Relaxed structures: La3Hf on amorphous HfSiO4

The learned potential PET-MAD made the oxide and the electrode by melting and quenching. DFT then relaxed the atoms toward forces of 0.1 eV/Å.

A periodic stack of oxide and electrode (Hf28La27O76Si19), relaxed in r2SCAN:
150
Lattice="10.5 0 0 0 10.5 0 0 0 26.2916" pbc="T T T"
Si 10.148 2.18 0.228
O 2.091 9.632 0.297
O 7.826 8.241 0.506
O 5.42 9.599 0.497
Hf 9.82 8.531 0.912
O 5.887 5.694 1.182
Si 6.736 9.158 1.308
Hf 5.845 1.536 1.388
O 0.102 6.808 1.414
O 3.833 7.416 1.369
O 3.824 1.258 1.593
O 7.377 0.106 1.739
Hf 1.75 0.603 1.809
O 10.146 2.122 1.829
O 3.245 4.881 1.752
Si 4.379 6.011 1.883
O 10.235 10.091 2.042
O 5.306 3.296 2.188
O 8.632 5.161 2.183
Hf 3.3 3.044 2.554
Si 9.751 6.217 2.675
O 6.455 8.419 2.744
O 7.533 2.415 2.755
Hf 6.937 4.336 2.777
O 8.95 7.666 2.995
Hf 8.949 0.988 3.073
O 2.392 9.661 3.092
O 4.834 6.1 3.476
O 1.772 1.79 3.555
Si 7.693 8.351 3.79
O 0.048 5.818 4.001
O 8.211 9.813 4.227
O 3.923 2.565 4.47
Si 2.594 9.255 4.609
O 7.027 4.843 4.66
O 3.885 8.264 4.849
O 9.67 1.435 4.904
Si 2.63 1.744 4.947
Si 4.133 6.652 4.851
O 2.751 5.905 5.118
O 7.354 7.471 5.09
O 1.28 8.477 5.253
O 2.83 0.169 5.468
Si 6.814 6.053 5.695
Hf 0.956 6.503 5.669
O 5.235 6.32 6.039
O 1.806 2.46 6.148
La 9.576 9.748 6.298
Hf 10.324 2.673 6.373
O 10.223 4.822 6.656
O 9.789 7.312 6.754
O 7.639 5.729 7.049
Si 9.219 5.915 7.414
La 2.447 0.8 8.137
La 7.201 2.12 8.3
La 4.174 7.56 8.729
O 9.461 5.921 8.998
La 0.927 4.432 9.425
La 10.051 1.158 9.487
La 0.392 8.059 9.477
Hf 5.036 0.839 10.09
La 4.59 4.026 10.297
La 7.39 9.538 10.625
La 8.226 5.555 11.127
Hf 3.188 9.315 11.112
Hf 2.566 1.589 11.478
Hf 7.311 2.188 11.536
Hf 2.044 6.715 11.662
La 5.241 6.79 12.4
Hf 0.714 9.526 12.643
La 0.01 3.303 12.674
La 5.104 0.102 13.415
Hf 0.008 6.393 13.796
La 2.893 4.327 13.86
La 5.801 3.238 14.069
La 8.208 8.385 14.096
La 8.729 1.182 14.492
Hf 8.289 4.767 14.657
La 2.692 7.842 14.703
La 2.244 1.312 14.773
Hf 0.347 4.011 15.773
La 5.723 6.098 16.185
La 0.573 9.971 16.646
La 5.908 9.987 16.789
La 9.42 6.551 17.114
La 2.358 6.318 17.325
O 7.079 7.643 17.506
La 8.136 2.926 17.601
La 4.156 2.75 17.672
La 1.292 2.949 18.921
Si 6.841 7.822 19.082
O 6.545 9.414 19.26
O 4.46 0.69 19.547
O 5.627 6.94 19.632
O 5.47 3.884 19.79
O 2.54 6.637 19.897
O 8.164 7.368 19.911
O 8.151 3.429 20.116
Hf 4.324 5.577 20.052
O 10.002 9.278 20.248
O 1.807 0.286 20.264
Si 3.224 0.96 20.558
Si 6.623 3.347 20.745
O 10.464 6.717 20.726
Si 9.394 7.911 20.791
Hf 5.954 10.438 20.84
O 6.654 1.723 21.042
O 1.392 4.563 21.002
Si 1.458 6.175 20.998
O 2.991 2.475 21.098
O 0.233 2.142 21.301
Hf 0.222 0.061 21.582
O 4.011 0.129 21.871
Hf 8.833 2.484 21.871
O 4.263 5.656 22.004
O 6.529 9.086 22.193
O 6.827 3.856 22.263
O 9.052 8.161 22.403
Hf 1.605 3.23 22.517
O 1.842 6.637 22.509
O 1.102 9.294 22.985
Si 7.65 8.586 23.237
O 10.009 3.669 23.268
Si 3.748 0.763 23.388
O 2.212 1.367 23.383
O 4.851 1.869 23.596
O 7.877 1.891 23.648
O 10.191 0.735 23.691
Hf 3.57 5.916 23.806
O 2.461 4.31 23.902
Hf 0.64 7.505 23.926
O 7.345 7.278 24.087
Hf 6.258 3.128 24.185
O 7.971 9.811 24.265
Si 8.726 0.721 24.386
O 10.047 5.98 24.544
O 3.528 10.101 24.49
Si 9.482 4.485 24.619
O 5.233 4.821 24.615
Hf 1.381 10.402 24.778
O 7.843 4.566 24.863
O 2.345 7.372 24.901
O 4.864 7.236 25.008
O 10.463 8.884 25.336
Hf 6.492 6.161 25.453
O 8.975 1.18 25.925
O 10.056 3.654 25.896
O 6.242 2.261 25.977
O 1.045 1.426 26.114
Hf 3.743 8.566 26.096

A periodic stack of oxide and electrode (Hf28La27O76Si19), relaxed in r2SCAN:
150
Lattice="10.5 0 0 0 10.5 0 0 0 25.8698" pbc="T T T"
Hf 10.031 4.857 0.13
O 8.86 1.165 0.229
O 2.5 0.296 0.326
O 1.8 7.804 0.301
O 5.318 1.024 0.441
O 3.967 5.55 0.381
O 1.501 4.542 0.513
O 7.405 8.801 0.852
O 3.63 2.909 1.012
Hf 5.664 9.566 1.034
Si 2.998 4.461 1.072
Hf 1.15 9.62 1.131
Hf 8.634 7.413 1.507
Si 9.396 1.676 1.666
O 9.713 3.247 1.659
O 9.644 5.621 2.002
O 0.229 0.84 2.08
O 6.219 3.978 2.082
Hf 5.241 2.325 2.191
O 7.074 6.475 2.337
O 10.096 8.607 2.401
O 4.419 8.687 2.35
O 5.99 0.38 2.737
O 3.099 4.827 2.655
O 8.234 1.428 2.768
Si 6.665 5.153 3.135
O 2.1 9.831 3.051
Si 7.353 0.339 3.594
Hf 9.819 4.273 3.625
Si 3.463 9.091 3.55
O 7.977 9.355 3.592
O 1.404 3.153 3.762
Si 2.177 4.59 3.934
Si 9.531 8.951 3.911
Hf 1.06 1.181 4.049
O 7.879 4.548 4.045
O 4.988 2.486 4.124
O 0.934 5.612 4.086
O 5.483 5.516 4.226
O 3.033 7.773 4.436
O 4.162 10.1 4.637
O 9.42 7.572 4.709
O 10.242 10.15 4.697
O 7.208 0.788 5.141
O 3.115 4.647 5.242
Si 4.62 5.177 5.528
O 2.07 0.765 5.728
O 9.865 4.608 5.753
Hf 5.821 2.057 5.886
Hf 10.424 6.496 5.977
Si 3.107 7.581 6.032
Si 3.44 10.486 6.054
O 4.376 6.587 6.396
O 5.319 4.069 6.479
O 1.768 6.934 6.637
La 9.259 0.827 6.759
O 3.317 9.011 6.799
O 4.475 0.896 6.911
La 7.785 4.422 6.941
La 0.492 4.141 8.414
La 4.276 3.469 8.985
La 8.367 7.256 9.019
La 4.604 7.065 9.074
La 1.248 7.479 9.206
La 5.12 0.352 9.332
La 8.383 2.417 9.902
Hf 1.363 1.725 10.122
La 9.666 10.065 10.951
Hf 2.89 9.62 11.091
Hf 2.225 4.623 11.307
La 5.779 4.47 11.558
La 9.47 5.702 11.597
La 5.771 8.013 11.831
Hf 3.224 1.862 12.229
La 6.758 1.1 12.636
Hf 0.172 2.603 12.805
Hf 2.374 7.354 12.953
Hf 1.25 10.186 13.534
Hf 3.981 9.839 13.859
Hf 7.994 4.121 13.961
La 9.054 8.149 14.237
La 3.42 4.331 14.305
La 0.301 5.186 14.945
La 5.69 6.593 15.059
La 9.056 1.408 15.486
La 5.749 2.151 15.609
La 1.954 1.654 15.815
La 6.386 9.57 15.828
La 2.146 8.327 16.416
La 7.486 5.402 17.184
La 3.716 4.653 17.839
La 9.015 8.358 17.815
O 0.885 9.198 18.703
O 0.723 1.472 18.854
La 5.038 7.648 18.911
O 0.286 4.136 19.416
Si 0.539 0.035 19.611
O 8.267 4.775 19.553
O 10.147 6.792 19.648
O 5.134 3.346 19.721
Si 0.954 2.752 19.904
O 2.571 3.047 19.868
Si 9.736 5.252 20.032
O 9.527 10.075 20.135
Hf 6.398 4.802 20.417
Si 3.98 2.654 20.63
Hf 1.038 8.058 20.574
O 4.027 1.055 20.809
O 3.073 8.437 20.811
O 4.964 6.115 20.916
O 1.476 10.235 20.913
O 0.341 2.103 21.248
O 1.664 6.356 21.618
O 9.829 5.18 21.656
O 7.157 0.481 21.971
O 4.058 3.424 22.047
Hf 8.836 9.845 22.002
Hf 3.647 6.956 22.072
Hf 3.399 10.187 22.052
O 7.011 4.711 22.3
O 7.635 8.269 22.288
O 10.441 8.467 22.393
O 1.494 3.941 22.473
Si 0.708 5.318 22.491
O 4.932 8.646 22.507
Hf 0.935 2.145 23.165
Si 6.37 8.351 23.304
O 2.279 0.645 23.386
Si 6.473 0.673 23.419
O 9.614 0.734 23.391
O 4.848 0.827 23.466
Si 3.759 3.941 23.559
O 3.547 5.561 23.59
O 2.48 7.994 23.621
O 0.445 5.819 23.997
O 6.115 6.941 24.084
O 7.35 1.856 24.157
Hf 6.641 4.963 24.16
O 6.737 9.717 24.181
O 2.677 2.972 24.322
O 5.122 3.659 24.4
Hf 0.464 7.929 24.386
O 10.06 2.876 24.533
Si 8.92 1.676 24.574
Hf 3.683 1.401 25.19
O 8.154 4.606 25.267
Hf 3.46 7.21 25.284
O 0.007 9.527 25.395
O 4.562 8.75 25.494
O 9.574 6.944 25.676

A periodic stack of oxide and electrode (Hf28La27O76Si19), relaxed in r2SCAN:
150
Lattice="10.5 0 0 0 10.5 0 0 0 26.2425" pbc="T T T"
Hf 8.644 2.652 0.093
Hf 1.681 1.733 0.196
O 5.748 9.285 0.272
O 10.232 1.602 0.475
O 3.508 5.179 0.733
Hf 10.37 6.213 0.752
O 1.348 7.617 0.837
Si 2.302 8.887 1.026
O 8.215 9.637 1.124
O 5.658 6.907 1.522
Si 5.267 8.479 1.597
O 8.945 7.016 1.683
O 3.666 8.513 1.844
O 1.511 10.094 1.837
O 2.404 2.292 1.97
O 7.953 2.724 2.156
O 0.451 4.908 2.153
O 5.016 3.316 2.255
Hf 4.575 5.503 2.28
Si 3.717 2.302 2.845
Si 6.576 3.251 2.849
Hf 8.331 8.521 2.839
O 6.138 9.039 2.842
O 4.475 0.913 3.033
O 6.631 4.868 3.175
Si 0.784 10.047 3.334
O 10.172 8.904 3.375
O 0.077 0.959 3.663
Si 0.195 4.877 3.732
O 3.485 6.065 3.794
O 9.098 4.75 4.048
Hf 8.788 1.631 4.082
O 7.852 10.41 4.081
Hf 5.754 0.032 4.245
O 6.586 2.33 4.17
O 7.738 7.102 4.228
O 3.399 3.041 4.256
Si 7.69 5.531 4.368
O 0.884 6.19 4.419
O 1.942 9.719 4.416
O 0.827 3.573 4.501
Si 2.406 6.226 4.994
O 4.487 9.219 4.98
Si 2.221 3.36 5.346
Si 2.977 9.151 5.508
O 7.126 4.91 5.744
O 8.57 2.036 5.94
O 2.636 7.571 5.861
O 2.508 4.89 5.972
O 5.789 0.827 6.168
Hf 6.657 2.937 6.365
O 2.136 2.266 6.512
O 4.734 3.184 6.801
O 2.876 9.994 6.901
Hf 4.054 1.315 7.199
La 7.322 10.196 7.856
La 7.784 5.744 8.229
La 0.784 0.875 8.293
La 1.01 4.817 8.51
La 8.647 2.774 8.632
La 4.761 4.571 8.747
La 3.311 8.471 8.961
Hf 5.074 0.877 10.039
La 9.792 8.412 10.283
Hf 6.259 8.616 10.318
La 2.657 2.759 10.971
Hf 6.892 3.176 11.188
Hf 7.87 0.372 11.379
Hf 10.066 2.317 11.364
La 2.193 5.911 11.421
Hf 6.03 5.999 11.391
La 9.337 5.346 11.65
La 1.984 10.223 11.659
Hf 7.554 8.206 12.944
La 5.15 0.757 13.218
La 4.351 7.945 13.238
La 4.452 3.957 13.472
La 0.207 7.293 13.819
Hf 8.135 2.646 13.887
Hf 7.117 5.521 14.012
La 0.889 3.19 14.422
La 9.7 10.414 14.43
La 2.884 0.301 15.325
La 6.33 0.296 16.021
La 6.428 7.672 16.122
La 2.603 6.58 16.244
La 5.989 3.784 16.365
La 9.281 5.185 16.765
La 9.487 1.392 17.018
O 1.119 5.495 17.745
La 2.378 3.304 18.098
O 9.598 5.397 19.298
Si 0.758 5.792 19.36
La 5.257 5.947 19.44
O 0.679 7.478 19.441
O 2.221 1.862 19.883
O 6.478 9.488 19.891
O 3.764 10.136 19.88
O 9.157 9.168 20.008
O 1.154 9.928 20.317
Si 0.169 8.65 20.436
Si 2.441 0.399 20.476
O 7.548 7.088 20.453
Si 7.733 8.688 20.599
Si 5.014 9.469 20.665
O 6.743 4.564 20.794
Hf 8.513 5.33 20.952
O 4.727 7.888 20.97
Hf 2.187 4.696 21.39
O 4.207 5.052 21.53
O 2.332 6.646 21.675
O 9.095 3.675 22.04
O 10.497 8.095 21.962
O 5.172 10.293 22.042
O 2.684 0.59 22.128
O 8.598 0.921 22.24
O 7.548 8.965 22.225
O 0.463 1.954 22.537
Hf 5.692 4.094 22.487
Si 9.377 2.211 22.699
O 6.466 2.351 22.667
O 0.63 5.129 22.77
Hf 4.085 7.003 22.753
O 2.741 3.207 22.903
Hf 6.809 0.452 23.043
Si 1.98 1.79 23.013
O 8.468 6.067 22.982
O 5.856 6.01 23.269
Hf 1.107 7.108 23.262
O 2.607 8.487 23.353
Hf 7.1 7.537 23.611
O 5.177 8.435 23.855
Hf 9.637 4.78 24.039
O 2.937 5.987 24.14
Hf 3.659 9.954 24.14
O 9.126 2.689 24.282
O 5.112 0.92 24.407
O 2.124 1.047 24.453
O 5.048 3.733 24.473
O 7.553 10.344 24.816
O 0.01 6.455 24.896
Hf 3.163 4.346 25.238
Si 5.232 2.289 25.293
O 7.675 7.843 25.42
O 1.407 3.519 25.581
O 2.824 9.663 25.935
O 6.652 2.346 26.042
O 3.82 2.397 26.082
O 9.16 4.562 26.096
Si 7.352 9.332 26.059

A periodic stack of oxide and electrode (Hf28La27O76Si19), relaxed in r2SCAN:
150
Lattice="10.5 0 0 0 10.5 0 0 0 25.3288" pbc="T T T"
O 9.19 2.462 0.142
Hf 4.793 1.903 0.307
O 0.12 0.264 0.4
Si 0.176 1.946 0.392
O 3.587 10.461 0.454
O 10.205 6.121 0.56
O 6.625 2.276 0.794
Si 8.018 2.99 1.15
O 7.974 4.569 1.142
O 2.257 4.815 1.099
O 9.628 8.688 1.205
O 7.05 7.455 1.279
Hf 1.365 6.598 1.363
O 4.686 5.821 1.615
O 1.724 8.932 1.581
Si 0.234 9.719 1.749
O 0.73 2.387 1.847
Si 3.267 9.627 1.826
O 3.738 2.208 1.921
Hf 8.796 6.244 2.008
O 4.431 8.559 1.998
Hf 2.465 3.48 2.512
O 8.46 2.121 2.584
O 6.898 10.343 2.626
O 0.176 6.651 3.015
Hf 6.186 8.48 2.99
O 0.05 0.033 3.078
Si 4.226 5.968 3.154
O 2.677 6.518 3.203
O 3.063 10.468 3.195
Si 7.308 1.185 3.419
O 8.602 4.919 3.51
O 8.082 7.597 3.621
O 4.053 4.402 3.674
O 6.212 2.227 3.848
Hf 10.294 1.942 3.87
O 5.296 6.829 4.003
O 1.246 3.368 4.093
O 5.135 9.484 4.519
Si 3.878 0.012 4.613
O 8.315 0.709 4.681
Hf 1.333 6.687 4.867
Si 8.383 4.576 5.037
O 4.189 1.493 5.094
Hf 5.057 3.321 5.146
Si 8.683 7.588 5.137
O 0.805 1.23 5.441
O 9.428 3.337 5.39
O 10.242 8.039 5.378
O 6.926 4.12 5.594
O 8.635 6.075 5.814
O 7.734 8.734 5.831
O 2.996 9.985 5.898
Si 8.129 10.323 6.115
O 3.214 3.485 6.213
O 1.005 5.275 6.226
La 4.262 7.833 6.21
Hf 0.918 9.736 6.17
Hf 1.193 3.23 6.27
O 9.551 10.357 6.856
O 6.953 0.471 6.981
La 3.689 1.369 7.631
La 7.477 2.716 7.753
La 3.204 5.35 7.841
La 10.075 5.744 8.209
La 6.331 9.585 9.015
La 0.128 1.477 9.126
La 2.121 8.693 9.361
La 6.508 6.048 9.653
Hf 5.722 2.598 10.319
La 9.319 9.023 10.354
La 2.631 3.474 10.664
Hf 4.174 0.234 10.966
Hf 8.412 4.025 11.135
Hf 8.177 1.195 11.316
La 0.307 6.281 11.675
La 4.077 7.408 11.946
Hf 1.548 0.146 12.067
Hf 5.76 4.462 12.408
Hf 0.096 2.606 12.665
Hf 7.331 6.847 12.74
Hf 6.404 9.749 12.704
La 3.823 2.004 13.537
La 9.57 9.262 13.6
La 7.622 2.06 14.347
La 1.875 4.773 14.261
La 3.732 9.196 14.823
La 8.992 5.096 14.858
La 5.142 5.544 15.109
La 1.044 1.157 15.621
La 1.09 7.662 15.936
La 7.257 8.733 15.899
La 4.741 1.703 16.698
La 2.326 4.506 17.983
O 0 8.01 18.261
O 8.279 9.485 18.578
O 6.364 0.88 18.735
O 4.853 3.028 18.847
La 3.508 9.541 18.776
Si 1.391 7.215 18.96
Si 9.642 8.878 19.32
Si 7.07 10.107 19.487
La 9.773 1.931 19.638
Si 6.014 2.268 19.647
O 0.788 5.844 19.71
O 5.961 8.936 19.728
O 1.202 3.163 19.782
O 7.454 2.988 19.866
O 10.423 10.14 19.96
Hf 3.154 2.445 20.185
O 1.773 8.291 20.19
O 2.604 0.462 20.51
O 3.344 4.68 20.523
O 9.277 7.867 20.499
O 7.653 0.171 20.872
O 4.625 7.088 20.85
O 5.294 1.795 21.028
Si 5.75 8.199 21.219
Hf 0.696 4.6 21.254
Si 4.421 5.53 21.37
O 5.862 4.833 21.492
Hf 7.746 4.082 21.59
Hf 1.34 9.816 21.554
O 7.055 7.533 21.834
O 0.27 1.061 22.146
O 9.208 5.348 22.138
O 5.249 9.465 22.124
O 2.012 3.051 22.176
Hf 8.976 7.3 22.321
Hf 6.658 0.892 22.547
O 1.063 6.242 22.596
O 7.511 2.628 22.788
O 2.648 8.441 22.809
O 3.696 5.874 22.879
Si 1.465 1.775 23
O 10.226 8.833 23.026
O 2.429 0.445 23.179
Si 2.383 6.88 23.21
Hf 4.059 9.687 23.826
O 7.838 0.048 23.919
O 5.103 0.903 23.855
O 8.074 7.758 24.277
O 1.12 2.333 24.496
O 6.018 6.004 24.543
Hf 9.212 9.446 24.593
O 4.264 3.518 24.744
O 5.441 8.513 24.683
O 2.579 6.861 24.851
Si 6.598 7.426 25.015
Hf 4.203 5.406 25.088

A periodic stack of oxide and electrode (Hf28La27O76Si19), relaxed in r2SCAN:
150
Lattice="10.5 0 0 0 10.5 0 0 0 26.2483" pbc="T T T"
Hf 8.084 6.184 0.144
O 4.014 8.307 0.294
O 1.357 6.306 0.403
O 0.825 9.601 0.599
O 9.608 2.425 0.697
Si 5.373 3.702 1.175
O 6.511 4.871 1.164
O 3.868 4.409 1.327
O 8.799 10.135 1.446
Si 4.26 8.82 1.838
O 7.371 7.45 1.877
O 9.058 5.56 1.976
O 5.464 9.892 1.999
Si 1.216 9.427 2.137
O 1.271 4.094 2.187
Hf 0.482 6.031 2.2
Hf 9.496 1.408 2.313
O 2.808 9.312 2.407
O 5.624 2.832 2.508
Si 2.77 4.492 2.55
Hf 7.31 9.35 2.513
O 4.782 7.564 2.705
O 0.45 8.121 2.827
O 0.651 0.28 2.95
O 2.606 6.091 2.885
O 7.604 1.185 3.071
Hf 7.188 5.786 3.146
Si 6.708 2.428 3.657
O 7.68 3.758 3.849
O 3.358 3.902 3.95
O 10.008 2.347 4.029
O 8.189 8.848 4.209
O 0.258 5.94 4.327
Hf 3.95 6.739 4.312
O 5.754 5.979 4.582
O 2.962 1.22 4.654
O 8.4 6.156 4.666
Hf 9.846 7.863 4.75
Hf 1.026 1.17 4.897
Hf 9.636 4.274 4.9
O 5.933 1.942 4.983
O 3.71 8.393 5.269
Si 2.676 4.093 5.447
O 1.17 3.478 5.5
O 0.489 9.658 5.477
O 2.941 5.638 5.849
Hf 4.33 1.467 6.007
O 3.542 3.264 6.562
La 7.228 6.812 6.732
O 9.495 7.643 6.655
Si 3.832 8.776 6.838
O 1.487 0.941 6.911
O 4.526 10.238 6.925
Si 0.883 9.871 7.167
O 2.281 8.9 7.421
O 4.709 7.627 7.603
La 4.222 5.198 8.119
La 0.705 2.903 8.225
La 7.99 3.566 8.435
La 0.393 6.912 8.422
La 8.709 9.806 8.898
La 5.183 8.179 10.189
Hf 8.212 6.973 10.309
La 2.032 10.275 10.362
La 5.848 1.329 10.95
La 2.988 3.207 11.004
Hf 9.71 4.59 11.08
Hf 9.496 1.305 11.239
La 2.257 6.37 11.257
La 6.07 4.917 11.529
Hf 10.305 8.677 11.777
Hf 7.654 9.335 12.13
Hf 8.61 6.448 13.19
La 0.812 3.111 13.331
La 7.693 2.819 13.633
La 2.787 0.086 13.708
La 5.168 7.468 14.312
La 1.532 6.959 14.386
La 9.793 0.302 14.581
La 4.009 3.714 14.651
La 5.878 0.069 14.808
Hf 9.797 4.78 15.426
Hf 6.901 5.131 15.661
La 8.875 7.896 15.885
La 8.504 2.677 17.406
Hf 4.603 5.481 17.413
La 1.887 9.708 17.384
La 1.65 2.704 17.496
La 5.085 2.248 17.609
La 1.523 6.249 17.879
O 8.293 7.954 18.22
La 5.835 8.265 18.307
O 0.115 9.001 19.105
O 5.097 3.883 19.299
O 8.213 4.188 19.356
Si 9.327 8.048 19.419
Hf 6.506 5.242 19.744
O 1.551 0.694 19.871
O 2.644 2.96 19.858
O 9.863 6.689 20.104
Hf 10.149 0.213 20.229
O 9.27 2.005 20.221
Hf 3.45 4.804 20.16
O 1.775 5.925 20.443
O 7.04 7.059 20.452
Si 8.968 3.534 20.635
O 8.637 9.04 20.607
Si 2.537 1.635 20.779
O 3.954 0.902 21.041
O 10.32 4.311 21.023
O 6.035 9.365 21.026
Si 0.324 5.86 21.162
Si 7.27 8.378 21.326
O 5.015 5.434 21.482
O 7.886 3.748 21.837
O 0.01 0.021 22.096
O 6.758 1.422 22.204
O 1.91 2.031 22.223
Hf 5.265 0.214 22.314
O 3.125 4.21 22.523
O 0.279 6.363 22.674
Si 7.067 2.841 22.92
O 7.523 8.155 22.886
Si 4.63 4.809 22.951
O 5.678 3.607 23.242
Si 2.146 3.162 23.365
Si 0.575 10.31 23.584
O 2.177 10.336 23.698
O 0.691 3.568 23.882
O 5.269 9.019 23.851
O 4.71 0.979 24.095
O 0.02 8.858 24.133
O 7.963 2.655 24.23
O 4.419 5.668 24.274
Si 6.77 8.434 24.322
Hf 0.553 6.806 24.617
O 10.267 0.789 24.657
O 2.992 2.827 24.714
O 2.381 7.877 24.666
Hf 3.525 9.557 24.949
Hf 9.687 3.019 25.057
O 7.606 9.559 25.12
O 6.773 7.063 25.165
Si 4.118 1.837 25.346
O 9.308 5 25.327
Hf 3.172 6.331 25.699
Hf 9.518 9.591 25.81
O 5.226 2.755 26.124
O 9.493 7.562 26.053
O 3.483 0.641 26.219

A periodic stack of oxide and electrode (Hf28La27O76Si19), relaxed in r2SCAN:
150
Lattice="10.5 0 0 0 10.5 0 0 0 25.5437" pbc="T T T"
Si 3.519 4.015 0.049
O 5.071 3.563 0.072
O 6.927 5.347 0.091
Si 6.19 6.81 0.11
O 2.94 8.311 0.054
Si 2.644 9.908 0.174
Si 6.671 3.753 0.282
O 7.159 7.989 0.565
O 6.448 0.193 0.844
O 10.324 6.51 0.795
Si 3.39 6.937 0.85
Si 10.12 10.453 0.838
O 3.758 0.146 1.083
O 1.276 10.207 1.103
O 4.967 6.882 1.211
O 2.892 3.482 1.443
O 9.365 9.253 1.541
O 7.301 3.28 1.678
O 10.298 3.819 1.693
O 10.018 1.252 1.818
Si 5.163 0.343 1.878
Hf 7.491 9.153 2.137
O 2.493 6.832 2.171
Hf 0.103 5.55 2.51
Hf 8.907 2.875 2.71
O 5.15 1.661 2.757
O 5.39 9.564 2.905
Si 2.898 3.672 3.033
Hf 1.133 0.882 3.123
O 7.897 0.438 3.302
O 1.763 4.731 3.449
O 7.485 7.787 3.512
O 2.592 2.172 3.658
O 9.139 4.74 3.735
O 4.262 4.047 3.806
Hf 2.747 6.608 4.191
O 0.534 6.878 4.222
O 10.386 2.033 4.276
O 4.749 6.922 4.423
O 1.005 10.084 4.397
O 7.748 2.677 4.612
Hf 4.555 2.003 4.655
Si 7.603 1.026 4.762
O 2.872 8.464 4.876
Hf 4.817 8.992 4.888
Si 7.446 7.456 5.079
O 3.638 0.344 5.342
O 6.123 0.68 5.319
O 7.112 5.871 5.319
O 8.908 7.923 5.634
Hf 8.556 4.364 5.72
Si 10.335 7.157 5.657
O 8.785 0.584 5.831
Si 10.106 1.578 5.838
Hf 5.05 5.209 5.758
O 3.006 5.535 5.855
O 6.428 8.385 5.93
O 4.907 3.19 6.222
Hf 2.088 9.777 6.275
O 9.967 5.737 6.4
O 9.707 2.939 6.621
O 0.791 8.096 6.574
O 0.782 0.862 6.684
La 5.458 0.974 7.938
La 2.217 6.387 7.96
La 9.473 9.497 8.264
La 5.663 7.945 8.577
La 1.723 1.895 8.871
La 8.985 5.933 8.894
La 8.909 2.831 9.018
La 5.362 4.351 8.966
Hf 3.094 9.502 9.657
Hf 0.517 8.039 10.711
La 7.715 10.491 11.046
Hf 4.46 1.312 11.084
Hf 3.379 6.803 11.053
La 7.087 6.935 11.398
La 7.299 3.468 11.529
La 0.446 4.996 11.52
La 0.816 0.672 11.571
Hf 4.899 9.157 12.17
La 3.499 3.656 12.486
Hf 2.103 8.484 13.133
Hf 6.063 1.528 13.554
La 8.988 7.874 13.572
Hf 3.265 0.537 14.082
La 10.395 2.697 14.121
La 4.656 6.561 14.347
Hf 0.317 10.244 14.826
La 7.802 4.983 15.025
La 1.408 5.763 15.095
La 6.084 9.487 15.554
La 4.921 2.729 16.118
La 2.559 8.646 16.567
La 8.396 1.785 16.906
La 9.104 8.248 16.987
La 5.478 6.344 17.359
La 1.583 1.202 17.45
Si 8.178 5.476 18.241
O 9.114 4.103 18.505
La 5.543 9.943 18.531
O 9.246 6.696 18.979
O 10.01 1.508 19.12
O 1.793 2.833 19.245
O 6.868 5.447 19.362
Hf 10.42 3.587 19.876
O 7.683 0.605 20.094
O 3.987 4.054 20.07
Si 9.216 1.059 20.456
O 6.132 2.662 20.5
Si 2.803 3.096 20.527
Si 9.797 6.745 20.528
O 0.824 7.312 20.661
Hf 5.797 4.614 20.824
O 9.812 5.191 20.998
O 5.348 0.138 21.07
Si 6.531 1.255 21.097
O 9.159 2.592 21.144
O 1.615 3.908 21.379
O 8.869 7.794 21.352
O 9.855 0.068 21.511
O 3.193 1.832 21.49
O 6.389 7.708 21.919
O 1.881 9.824 21.922
O 4.609 5.81 22.01
O 7.127 4.487 22.335
Hf 1.784 7.788 22.295
Hf 3.729 0.088 22.358
O 3.835 8.291 22.503
O 7.259 1.513 22.554
Si 7.84 8.014 22.594
Si 5.057 7.185 22.683
Hf 8.439 3.335 23.013
Hf 0.403 0.117 23.186
O 0.224 2.151 23.241
Hf 1.184 3.92 23.313
O 1.334 6.055 23.349
O 7.696 9.466 23.31
O 0.368 8.437 23.593
O 8.323 6.991 23.742
O 5.079 0.303 23.838
O 9.806 4.57 23.936
O 2.347 0.068 24.275
Hf 6.904 0.458 24.307
O 5.43 7.088 24.251
O 2.725 3.355 24.368
Hf 10.116 6.605 24.422
O 7.399 2.733 24.725
O 9.676 0.222 24.876
O 3.19 5.608 25.473
